Relaxed surfaces of GeTe (Pnma)

Miller indices refer to the conventional cell with roughly a = 12.1 Å, b = 4.1 Å, c = 4.8 Å. A slab's termination, or an adsorbate's site, needn't be the most stable one. Unless it was free, the lattice is the bulk crystal's, which may come from another functional.

A (100) slab (4 Ge and 4 Te atoms), relaxed in r2SCAN+D4:
8
Lattice="4.1223 0 0 0 4.7063 0 0 0 23.0294" pbc="T T F"
Te 3.092 0.016 7.152
Ge 1.031 1.876 7.171
Te 1.031 2.358 9.839
Ge 3.092 4.215 9.84
Ge 1.031 0.491 13.189
Te 3.092 2.348 13.19
Ge 3.092 2.83 15.859
Te 1.031 4.69 15.877

A (001) slab (12 Ge and 12 Te atoms), relaxed in r2SCAN+D4 with the first 14 atoms held:
24
Lattice="4.1223 0 0 0 11.8344 0 0 0 29.8224" pbc="T T F"
Te 1.031 7.612 11.327
Te 3.092 4.222 11.436
Ge 1.031 10.302 11.836
Ge 1.031 4.385 13.28
Te 3.092 10.14 13.68
Te 1.031 1.695 13.789
Ge 3.092 7.45 14.189
Ge 3.092 1.533 15.633
Te 1.031 7.612 16.033
Te 3.092 4.222 16.142
Ge 1.031 10.302 16.543
Ge 1.031 4.385 17.986
Te 3.092 10.14 18.386
Te 1.031 1.695 18.495
Ge 1.031 11.295 7.727
Te 1.031 1.905 9.015
Te 3.092 10.307 9.269
Ge 3.092 7.541 9.468
Ge 3.092 1.538 10.846
Ge 3.092 7.455 18.976
Ge 3.092 1.624 20.354
Te 3.092 4.39 20.553
Te 1.031 7.823 20.808
Ge 1.031 5.378 22.096
